Relaxed structures from a DFT study of the W2N (fcc metal with ordered N in half of its octahedral holes)(001) / fcc Cu(111) junction

They can include metastable forms and reference structures, such as a clean host or a free molecule. Learned potentials proposed many of the starting structures, and made any amorphous part.

The stack (50 Cu, 15 N and 30 W atoms), relaxed in r2SCAN under constraints:
95
Lattice="4.3339 0 0 0 12.7536 0 0 0 32" pbc="T T F"
W 0 2.126 6.5
W 0 6.377 6.5
W 0 10.628 6.5
N 2.167 2.126 6.635
N 2.167 6.377 6.635
N 2.167 10.628 6.635
W 2.167 0 6.789
W 2.167 4.251 6.789
W 2.167 8.502 6.789
W 0 0 8.456
W 0 4.251 8.456
W 0 8.502 8.456
N 0 2.126 8.609
N 0 6.377 8.609
N 0 10.628 8.609
W 2.167 2.126 8.745
W 2.167 6.377 8.745
W 2.167 10.628 8.745
W 2.168 0.002 10.398
W 2.168 4.25 10.397
W 2.166 8.502 10.404
N 0.001 0 10.611
N 0.001 4.252 10.61
N 4.333 8.502 10.614
W 4.328 2.125 10.766
W 0.003 6.378 10.769
W 0.003 10.627 10.769
N 2.179 0.001 12.467
W 2.195 2.126 12.486
N 2.177 4.25 12.465
W 2.15 6.375 12.489
N 2.147 8.502 12.478
W 2.154 10.629 12.49
W 4.332 4.253 12.77
W 0.012 8.503 12.777
W 4.33 12.751 12.77
W 0.082 2.126 14.495
N 2.272 2.126 14.548
W 4.29 6.37 14.487
W 4.299 10.634 14.488
W 2.139 4.255 14.572
N 2.11 6.378 14.557
W 2.254 8.504 14.591
N 2.122 10.627 14.557
W 2.13 12.749 14.574
Cu 1.082 0.866 16.871
Cu 3.284 2.155 16.924
Cu 1.084 3.438 16.871
Cu 3.315 4.706 16.867
Cu 1.122 5.956 16.887
Cu 3.332 7.288 16.886
Cu 1.12 8.531 16.91
Cu 3.33 9.771 16.89
Cu 1.117 11.107 16.887
Cu 3.312 12.353 16.869
Cu 1.826 4.699 18.94
Cu 3.99 5.984 18.948
Cu 1.825 12.363 18.94
Cu 3.98 0.88 18.983
Cu 1.803 2.154 18.954
Cu 3.981 3.429 18.986
Cu 1.826 7.253 18.952
Cu 3.991 8.531 19.009
Cu 1.826 9.809 18.954
Cu 3.99 11.078 18.952
Cu 2.512 0.877 21.029
Cu 0.352 2.152 21.04
Cu 2.512 3.425 21.03
Cu 0.354 4.703 21.018
Cu 2.522 5.975 21.018
Cu 0.355 7.248 21.033
Cu 2.511 8.528 21.035
Cu 0.355 9.809 21.035
Cu 2.522 11.081 21.019
Cu 0.354 12.353 21.018
Cu 1.051 0.876 23.085
Cu 3.218 2.151 23.085
Cu 1.051 3.427 23.085
Cu 3.218 4.702 23.085
Cu 1.051 5.977 23.085
Cu 3.218 7.253 23.085
Cu 1.051 8.528 23.085
Cu 3.218 9.803 23.085
Cu 1.051 11.079 23.085
Cu 3.218 12.354 23.085
Cu 3.915 0.876 25.15
Cu 1.748 2.151 25.15
Cu 3.915 3.427 25.15
Cu 1.748 4.702 25.15
Cu 3.915 5.977 25.15
Cu 1.748 7.253 25.15
Cu 3.915 8.528 25.15
Cu 1.748 9.803 25.15
Cu 3.915 11.079 25.15
Cu 1.748 12.354 25.15

The stack (50 Cu, 15 N and 30 W atoms), relaxed in r2SCAN under constraints:
95
Lattice="4.3339 0 0 0 12.7536 0 0 0 32" pbc="T T F"
W 0 2.126 6.5
W 0 6.377 6.5
W 0 10.628 6.5
N 2.167 2.126 6.635
N 2.167 6.377 6.635
N 2.167 10.628 6.635
W 2.167 0 6.789
W 2.167 4.251 6.789
W 2.167 8.502 6.789
W 0 0 8.456
W 0 4.251 8.456
W 0 8.502 8.456
N 0 2.126 8.609
N 0 6.377 8.609
N 0 10.628 8.609
W 2.167 2.126 8.745
W 2.167 6.377 8.745
W 2.167 10.628 8.745
W 2.166 4.252 10.398
W 2.166 8.503 10.398
W 2.167 12.752 10.403
N 0.002 0 10.613
N 0 4.251 10.61
N 0.001 8.504 10.611
W 4.333 2.125 10.768
W 0.003 6.377 10.766
W 4.328 10.63 10.769
N 2.182 -0.001 12.475
W 2.168 2.125 12.49
N 2.149 4.253 12.467
W 2.151 6.378 12.488
N 2.17 8.504 12.467
W 2.199 10.628 12.488
W 4.317 0.007 12.776
W 0.002 4.252 12.77
W 4.322 8.499 12.771
W 4.329 2.135 14.487
W 4.28 6.375 14.49
W 0.077 10.624 14.493
W 2.074 0.006 14.588
N 2.165 2.127 14.557
W 2.207 4.25 14.573
N 2.103 6.376 14.552
W 2.117 8.499 14.575
N 2.271 10.63 14.555
Cu 3.168 0.283 16.917
Cu 0.967 1.517 16.913
Cu 3.181 2.858 16.878
Cu 0.977 4.105 16.857
Cu 3.195 5.362 16.876
Cu 0.985 6.683 16.932
Cu 3.185 7.934 16.892
Cu 0.95 9.201 16.851
Cu 3.142 10.476 16.871
Cu 0.945 11.781 16.867
Cu 2.452 4.109 18.938
Cu 2.447 9.206 18.935
Cu 0.28 10.485 18.936
Cu 2.446 11.759 18.946
Cu 0.29 0.278 19.009
Cu 2.462 1.562 18.961
Cu 0.293 2.829 18.958
Cu 0.297 5.384 18.974
Cu 2.472 6.656 18.961
Cu 0.294 7.937 18.998
Cu 1.766 0.285 21.034
Cu 3.924 1.565 21.038
Cu 1.757 2.838 21.022
Cu 3.922 4.111 21.015
Cu 1.762 5.387 21.026
Cu 3.925 6.66 21.04
Cu 1.765 7.938 21.031
Cu 3.919 9.217 21.021
Cu 1.75 10.487 21.011
Cu 3.919 11.758 21.028
Cu 3.224 0.287 23.084
Cu 1.057 1.562 23.084
Cu 3.224 2.838 23.084
Cu 1.057 4.113 23.084
Cu 3.224 5.388 23.084
Cu 1.057 6.664 23.084
Cu 3.224 7.939 23.084
Cu 1.057 9.215 23.084
Cu 3.224 10.49 23.084
Cu 1.057 11.765 23.084
Cu 0.36 0.287 25.15
Cu 2.527 1.562 25.15
Cu 0.36 2.838 25.15
Cu 2.527 4.113 25.15
Cu 0.36 5.388 25.15
Cu 2.527 6.664 25.15
Cu 0.36 7.939 25.15
Cu 2.527 9.215 25.15
Cu 0.36 10.49 25.15
Cu 2.527 11.765 25.15

The stack (50 Cu, 15 N and 30 W atoms), relaxed in r2SCAN under constraints:
95
Lattice="4.3339 0 0 0 12.7536 0 0 0 32" pbc="T T F"
W 0 2.126 6.5
W 0 6.377 6.5
W 0 10.628 6.5
N 2.167 2.126 6.635
N 2.167 6.377 6.635
N 2.167 10.628 6.635
W 2.167 0 6.789
W 2.167 4.251 6.789
W 2.167 8.502 6.789
W 0 0 8.456
W 0 4.251 8.456
W 0 8.502 8.456
N 0 2.126 8.609
N 0 6.377 8.609
N 0 10.628 8.609
W 2.167 2.126 8.745
W 2.167 6.377 8.745
W 2.167 10.628 8.745
W 2.166 0.001 10.398
W 2.166 4.25 10.398
W 2.168 8.502 10.405
N 4.333 0 10.61
N 4.333 4.252 10.61
N 0.002 8.503 10.615
W 0.006 2.126 10.766
W 4.33 6.379 10.769
W 4.33 10.626 10.769
N 2.156 0.001 12.465
W 2.14 2.125 12.486
N 2.156 4.251 12.466
W 2.184 6.376 12.489
N 2.186 8.503 12.479
W 2.184 10.629 12.489
W 0.001 -0.001 12.77
W 0 4.253 12.77
W 4.32 8.503 12.778
N 2.066 2.126 14.548
W 4.253 2.126 14.495
W 0.042 6.369 14.49
W 0.04 10.637 14.49
W 2.188 4.255 14.572
N 2.223 6.379 14.557
W 2.072 8.502 14.594
N 2.22 10.627 14.556
W 2.191 12.751 14.572
Cu 3.228 0.847 16.871
Cu 1.024 2.133 16.926
Cu 3.228 3.418 16.871
Cu 0.997 4.685 16.858
Cu 3.191 5.934 16.881
Cu 0.978 7.267 16.885
Cu 3.187 8.509 16.918
Cu 0.979 9.749 16.886
Cu 3.192 11.085 16.881
Cu 0.999 12.333 16.859
Cu 2.483 4.677 18.941
Cu 2.483 12.34 18.942
Cu 0.329 0.856 18.987
Cu 2.505 2.132 18.956
Cu 0.33 3.407 18.987
Cu 0.319 5.959 18.951
Cu 2.482 7.229 18.957
Cu 0.319 8.508 19.011
Cu 2.483 9.788 18.957
Cu 0.32 11.058 18.951
Cu 3.19 0.852 21.031
Cu 1.031 2.127 21.041
Cu 3.19 3.403 21.031
Cu 1.027 4.682 21.03
Cu 3.189 5.952 21.027
Cu 1.024 7.223 21.04
Cu 3.182 8.504 21.036
Cu 1.024 9.785 21.04
Cu 3.189 11.057 21.027
Cu 1.027 12.326 21.03
Cu 1.727 0.851 23.089
Cu 3.893 2.126 23.089
Cu 1.727 3.402 23.089
Cu 3.893 4.677 23.089
Cu 1.727 5.952 23.089
Cu 3.893 7.228 23.089
Cu 1.727 8.503 23.089
Cu 3.893 9.778 23.089
Cu 1.727 11.054 23.089
Cu 3.893 12.329 23.089
Cu 0.257 0.851 25.155
Cu 2.424 2.126 25.155
Cu 0.257 3.402 25.155
Cu 2.424 4.677 25.155
Cu 0.257 5.952 25.155
Cu 2.424 7.228 25.155
Cu 0.257 8.503 25.155
Cu 2.424 9.778 25.155
Cu 0.257 11.054 25.155
Cu 2.424 12.329 25.155

The stack (49 Cu, 15 N and 30 W atoms), relaxed in r2SCAN under constraints:
94
Lattice="4.3339 0 0 0 12.7536 0 0 0 32" pbc="T T F"
W 0 2.126 6.5
W 0 6.377 6.5
W 0 10.628 6.5
N 2.167 2.126 6.635
N 2.167 6.377 6.635
N 2.167 10.628 6.635
W 2.167 0 6.789
W 2.167 4.251 6.789
W 2.167 8.502 6.789
W 0 0 8.456
W 0 4.251 8.456
W 0 8.502 8.456
N 0 2.126 8.609
N 0 6.377 8.609
N 0 10.628 8.609
W 2.167 2.126 8.745
W 2.167 6.377 8.745
W 2.167 10.628 8.745
W 2.165 0.001 10.397
W 2.164 4.254 10.396
W 2.164 8.5 10.397
N 0.004 0 10.609
N 4.332 4.256 10.611
N 4.331 8.498 10.611
W 4.327 2.128 10.767
W 0.004 6.377 10.769
W 4.328 10.626 10.767
N 2.176 0.001 12.469
W 2.192 2.122 12.468
N 2.164 4.251 12.465
N 2.166 8.503 12.466
W 2.191 10.632 12.468
W 2.157 6.376 12.555
W 4.3 -0.001 12.765
W 4.315 4.288 12.771
W 4.315 8.466 12.771
N 2.236 2.129 14.53
W 0.043 2.152 14.469
W 0.041 10.601 14.469
N 2.235 10.625 14.53
W 2.009 -0.001 14.584
W 2.123 4.264 14.566
W 4.274 6.376 14.557
W 2.124 8.49 14.566
N 2.078 6.377 14.657
Cu 0.777 3.842 16.75
Cu 0.778 8.911 16.75
Cu 0.769 1.234 16.849
Cu 2.975 2.581 16.815
Cu 2.977 10.172 16.815
Cu 0.77 11.519 16.849
Cu 3.054 5.124 16.867
Cu 3.054 7.629 16.866
Cu 2.972 0 16.951
Cu 1.499 5.115 18.831
Cu 1.499 7.64 18.829
Cu 1.474 0.001 18.932
Cu 3.65 1.302 18.934
Cu 1.486 2.571 18.871
Cu 3.669 3.838 18.913
Cu 3.689 6.377 18.883
Cu 3.669 8.917 18.913
Cu 1.486 10.184 18.871
Cu 3.651 11.453 18.935
Cu 0.038 5.104 20.949
Cu 2.197 6.375 20.93
Cu 0.038 7.646 20.949
Cu 2.181 1.285 20.967
Cu 0.029 2.558 20.972
Cu 2.192 3.829 20.957
Cu 2.192 8.921 20.956
Cu 0.028 10.192 20.972
Cu 2.181 11.465 20.966
Cu 0.011 12.752 20.969
Cu 0.726 1.272 23.017
Cu 2.893 2.548 23.017
Cu 0.726 3.823 23.017
Cu 2.893 5.099 23.017
Cu 0.726 6.374 23.017
Cu 2.893 7.649 23.017
Cu 0.726 8.925 23.017
Cu 2.893 10.2 23.017
Cu 0.726 11.475 23.017
Cu 2.893 12.751 23.017
Cu 3.59 1.272 25.082
Cu 1.423 2.548 25.082
Cu 3.59 3.823 25.082
Cu 1.423 5.099 25.082
Cu 3.59 6.374 25.082
Cu 1.423 7.649 25.082
Cu 3.59 8.925 25.082
Cu 1.423 10.2 25.082
Cu 3.59 11.475 25.082
Cu 1.423 12.751 25.082

The stack (49 Cu, 15 N and 30 W atoms), relaxed in r2SCAN under constraints:
94
Lattice="4.3339 0 0 0 12.7536 0 0 0 32" pbc="T T F"
W 0 2.126 6.5
W 0 6.377 6.5
W 0 10.628 6.5
N 2.167 2.126 6.635
N 2.167 6.377 6.635
N 2.167 10.628 6.635
W 2.167 0 6.789
W 2.167 4.251 6.789
W 2.167 8.502 6.789
W 0 0 8.456
W 0 4.251 8.456
W 0 8.502 8.456
N 0 2.126 8.609
N 0 6.377 8.609
N 0 10.628 8.609
W 2.167 2.126 8.745
W 2.167 6.377 8.745
W 2.167 10.628 8.745
W 2.165 0 10.401
W 2.164 4.254 10.395
W 2.163 8.5 10.396
N 0.004 0 10.611
N 4.332 4.256 10.61
N 4.332 8.498 10.61
W 4.328 2.128 10.768
W 0.003 6.377 10.769
W 4.328 10.626 10.769
N 2.176 0.001 12.473
W 2.193 2.124 12.469
N 2.163 4.252 12.463
N 2.167 8.503 12.464
W 2.194 10.631 12.469
W 2.162 6.377 12.557
W 4.299 0 12.767
W 4.312 4.289 12.77
W 4.312 8.464 12.77
N 2.235 2.131 14.532
W 0.042 2.152 14.471
W 0.046 10.602 14.471
N 2.241 10.623 14.533
W 2.008 0 14.592
W 2.113 4.263 14.562
W 4.277 6.375 14.564
W 2.11 8.491 14.563
N 2.084 6.377 14.66
Cu 0.747 3.863 16.739
Cu 0.757 8.926 16.746
Cu 2.947 2.595 16.795
Cu 2.951 10.198 16.791
Cu 0.757 1.252 16.856
Cu 3.009 5.145 16.864
Cu 3.021 7.647 16.868
Cu 0.758 11.537 16.85
Cu 2.966 0.02 16.954
Cu 2.26 1.314 18.922
Cu 0.086 2.583 18.874
Cu 2.243 3.863 18.861
Cu 0.113 5.145 18.874
Cu 2.28 6.396 18.891
Cu 0.116 7.646 18.881
Cu 2.247 8.927 18.861
Cu 0.086 10.206 18.873
Cu 2.258 11.475 18.92
Cu 0.107 0.017 18.978
Cu 0.797 3.845 20.944
Cu 0.798 8.938 20.945
Cu 2.948 0.014 20.984
Cu 0.792 1.304 20.982
Cu 2.961 2.575 20.962
Cu 2.967 5.116 20.956
Cu 0.806 6.391 20.965
Cu 2.967 7.666 20.958
Cu 2.961 10.208 20.961
Cu 0.793 11.478 20.981
Cu 1.497 0.013 23.021
Cu 3.664 1.289 23.021
Cu 1.497 2.564 23.021
Cu 3.664 3.839 23.021
Cu 1.497 5.115 23.021
Cu 3.664 6.39 23.021
Cu 1.497 7.665 23.021
Cu 3.664 8.941 23.021
Cu 1.497 10.216 23.021
Cu 3.664 11.492 23.021
Cu 0.027 0.013 25.086
Cu 2.194 1.289 25.086
Cu 0.027 2.564 25.086
Cu 2.194 3.839 25.086
Cu 0.027 5.115 25.086
Cu 2.194 6.39 25.086
Cu 0.027 7.665 25.086
Cu 2.194 8.941 25.086
Cu 0.027 10.216 25.086
Cu 2.194 11.492 25.086

One of the parted halves (15 N and 30 W atoms), relaxed in r2SCAN with the first 18 atoms held:
45
Lattice="4.3339 0 0 0 12.7536 0 0 0 32" pbc="T T F"
W 0 2.126 6.5
W 0 6.377 6.5
W 0 10.628 6.5
N 2.167 2.126 6.635
N 2.167 6.377 6.635
N 2.167 10.628 6.635
W 2.167 0 6.789
W 2.167 4.251 6.789
W 2.167 8.502 6.789
W 0 0 8.456
W 0 4.251 8.456
W 0 8.502 8.456
N 0 2.126 8.609
N 0 6.377 8.609
N 0 10.628 8.609
W 2.167 2.126 8.745
W 2.167 6.377 8.745
W 2.167 10.628 8.745
W 2.167 0.001 10.374
W 2.167 4.253 10.373
W 2.167 8.503 10.373
N 4.333 4.249 10.605
N 0 8.501 10.605
N 4.333 12.752 10.605
W 0.001 2.124 10.775
W 0 6.376 10.774
W 0.001 10.627 10.775
N 2.168 4.249 12.468
N 2.166 8.499 12.468
N 2.166 12.752 12.469
W 2.164 2.126 12.563
W 2.165 6.376 12.562
W 2.162 10.626 12.563
W 0.001 -0.001 12.761
W 0.002 4.249 12.762
W 0.001 8.5 12.762
W 4.333 2.123 14.408
W 4.333 6.374 14.408
W 0 10.627 14.406
W 2.171 4.25 14.494
W 2.172 8.504 14.495
W 2.173 12.751 14.494
N 2.167 2.124 14.74
N 2.167 6.377 14.739
N 2.165 10.627 14.741

One of the parted halves (50 Cu atoms), relaxed in r2SCAN with the first 20 atoms held:
50
Lattice="4.3339 0 0 0 12.7536 0 0 0 32" pbc="T T F"
Cu 1.051 0.876 23.085
Cu 3.218 2.151 23.085
Cu 1.051 3.427 23.085
Cu 3.218 4.702 23.085
Cu 1.051 5.977 23.085
Cu 3.218 7.253 23.085
Cu 1.051 8.528 23.085
Cu 3.218 9.803 23.085
Cu 1.051 11.079 23.085
Cu 3.218 12.354 23.085
Cu 3.915 0.876 25.15
Cu 1.748 2.151 25.15
Cu 3.915 3.427 25.15
Cu 1.748 4.702 25.15
Cu 3.915 5.977 25.15
Cu 1.748 7.253 25.15
Cu 3.915 8.528 25.15
Cu 1.748 9.803 25.15
Cu 3.915 11.079 25.15
Cu 1.748 12.354 25.15
Cu 1.122 0.884 16.925
Cu 3.289 2.16 16.925
Cu 1.121 3.435 16.924
Cu 3.287 4.71 16.924
Cu 1.12 5.985 16.925
Cu 3.289 7.261 16.924
Cu 1.122 8.535 16.926
Cu 3.288 9.811 16.926
Cu 1.121 11.087 16.926
Cu 3.289 12.362 16.925
Cu 3.989 0.883 18.967
Cu 1.823 2.159 18.966
Cu 3.99 3.434 18.967
Cu 1.823 4.709 18.967
Cu 3.99 5.983 18.968
Cu 1.823 7.258 18.967
Cu 3.989 8.534 18.967
Cu 1.822 9.81 18.967
Cu 3.989 11.085 18.967
Cu 1.821 12.361 18.967
Cu 2.519 0.878 21.026
Cu 0.353 2.154 21.026
Cu 2.519 3.429 21.026
Cu 0.353 4.705 21.027
Cu 2.519 5.98 21.026
Cu 0.354 7.256 21.027
Cu 2.52 8.531 21.026
Cu 0.353 9.806 21.027
Cu 2.52 11.082 21.027
Cu 0.352 12.357 21.026
